Relaxed structures from a DFT study of one Al atom on free-standing monolayer 1H-WS2 with a vacancy of one W and all its six S neighbours

They can include metastable forms and reference structures, such as a clean host or a free molecule. Learned potentials proposed many of the starting structures, and made any amorphous part.

A slab (AlS48W26, net moment 1 μB), relaxed in r2SCAN+rVV10:
75
Lattice="14.2655 8.2362 0 -14.2655 8.2362 0 0 0 17" pbc="T T F"
S -4.739 4.543 6.948
S 4.737 4.543 6.948
S 7.95 4.589 6.943
S -6.367 7.325 6.947
S -3.161 7.296 6.948
S -0.001 7.289 6.945
S 3.159 7.296 6.948
S 6.365 7.325 6.947
S -9.645 7.351 6.95
S 9.643 7.351 6.95
S -11.258 9.971 6.95
S 11.257 9.971 6.95
S -7.963 10.067 6.947
S -4.738 10.085 6.946
S 4.736 10.085 6.946
S 7.961 10.067 6.947
S 6.314 12.825 6.943
S -3.077 12.908 6.949
S 3.075 12.908 6.949
S -0.001 13.034 6.947
S -1.548 4.439 6.952
S 1.546 4.438 6.953
S -1.561 10.102 6.95
S 1.559 10.102 6.95
Al -0.001 0.006 8.5
W -1.427 2.619 8.501
W 1.425 2.618 8.501
W 4.693 2.708 8.5
W -3.148 5.44 8.501
W -0.001 5.425 8.501
W 3.146 5.44 8.501
W -6.347 5.484 8.5
W 6.345 5.484 8.5
W -11.28 8.151 8.501
W -7.981 8.24 8.5
W -4.755 8.235 8.5
W -1.577 8.235 8.501
W 1.575 8.235 8.501
W 4.754 8.235 8.501
W 7.979 8.24 8.5
W 11.279 8.151 8.501
W 9.571 10.944 8.5
W -6.343 10.988 8.5
W -3.139 11.027 8.5
W 3.137 11.027 8.5
W 6.341 10.988 8.5
W -0.001 11.068 8.501
W -4.703 13.755 8.5
W 4.701 13.755 8.5
W -1.578 13.941 8.498
W 1.576 13.941 8.498
S -1.548 4.438 10.049
S 1.546 4.438 10.049
S -3.076 12.909 10.049
S 3.074 12.909 10.05
S -4.739 4.542 10.052
S 4.737 4.542 10.052
S 7.95 4.589 10.056
S -6.367 7.325 10.054
S -3.161 7.296 10.054
S -0.001 7.289 10.057
S 3.159 7.296 10.054
S 6.365 7.325 10.054
S -9.644 7.35 10.051
S 9.642 7.351 10.051
S -11.257 9.971 10.051
S 11.255 9.971 10.051
S -7.962 10.067 10.053
S -4.738 10.085 10.054
S -1.562 10.102 10.051
S 1.56 10.102 10.051
S 4.737 10.085 10.054
S 7.96 10.067 10.053
S 6.313 12.825 10.057
S -0.001 13.037 10.05

A slab (S48W26, net moment 2 μB), relaxed in r2SCAN+rVV10:
74
Lattice="14.2655 8.2362 0 -14.2655 8.2362 0 0 0 17" pbc="T T F"
S -1.563 4.54 6.925
S 1.522 4.54 6.925
S -7.914 4.572 6.939
S 7.874 4.572 6.94
S -9.575 7.317 6.917
S -6.356 7.319 6.942
S -3.174 7.335 6.942
S 3.133 7.335 6.942
S 6.316 7.319 6.943
S 9.535 7.317 6.918
S -0.02 7.364 6.941
S -8.016 10.062 6.949
S -4.783 10.089 6.943
S 4.743 10.089 6.943
S 7.975 10.062 6.949
S -3.179 12.884 6.922
S 3.139 12.884 6.922
S 2.886 1.683 6.986
S -4.723 4.527 6.952
S 4.683 4.527 6.952
S 11.339 9.919 6.986
S -1.579 10.155 6.951
S 1.539 10.155 6.951
S -0.02 13.159 6.995
W 4.628 2.686 8.5
W -1.401 2.803 8.5
W 1.36 2.803 8.5
W -9.516 5.501 8.5
W -6.324 5.479 8.5
W -3.158 5.485 8.5
W -0.02 5.507 8.5
W 3.117 5.485 8.5
W 6.284 5.479 8.5
W 9.476 5.501 8.501
W -11.154 8.022 8.5
W 11.114 8.022 8.5
W -7.965 8.232 8.5
W -4.77 8.248 8.5
W 4.73 8.248 8.5
W 7.925 8.232 8.5
W -1.6 8.29 8.5
W 1.56 8.29 8.5
W 9.597 10.923 8.5
W -6.396 10.977 8.5
W -3.19 11.031 8.5
W 3.15 11.031 8.5
W 6.356 10.977 8.5
W -0.02 11.129 8.5
W -1.781 13.905 8.501
W 1.741 13.905 8.5
S 2.885 1.683 10.014
S -4.723 4.527 10.048
S 4.682 4.527 10.048
S 11.34 9.919 10.014
S -1.579 10.155 10.049
S 1.539 10.155 10.048
S -0.02 13.158 10.005
S -1.563 4.54 10.073
S 1.522 4.54 10.073
S -7.914 4.572 10.06
S 7.874 4.572 10.061
S -9.575 7.317 10.082
S -6.356 7.319 10.057
S -3.174 7.335 10.058
S 3.133 7.335 10.058
S 6.316 7.319 10.058
S 9.535 7.317 10.083
S -0.02 7.363 10.059
S -8.016 10.062 10.051
S -4.783 10.089 10.058
S 4.742 10.089 10.058
S 7.975 10.062 10.051
S -3.179 12.884 10.079
S 3.14 12.884 10.079
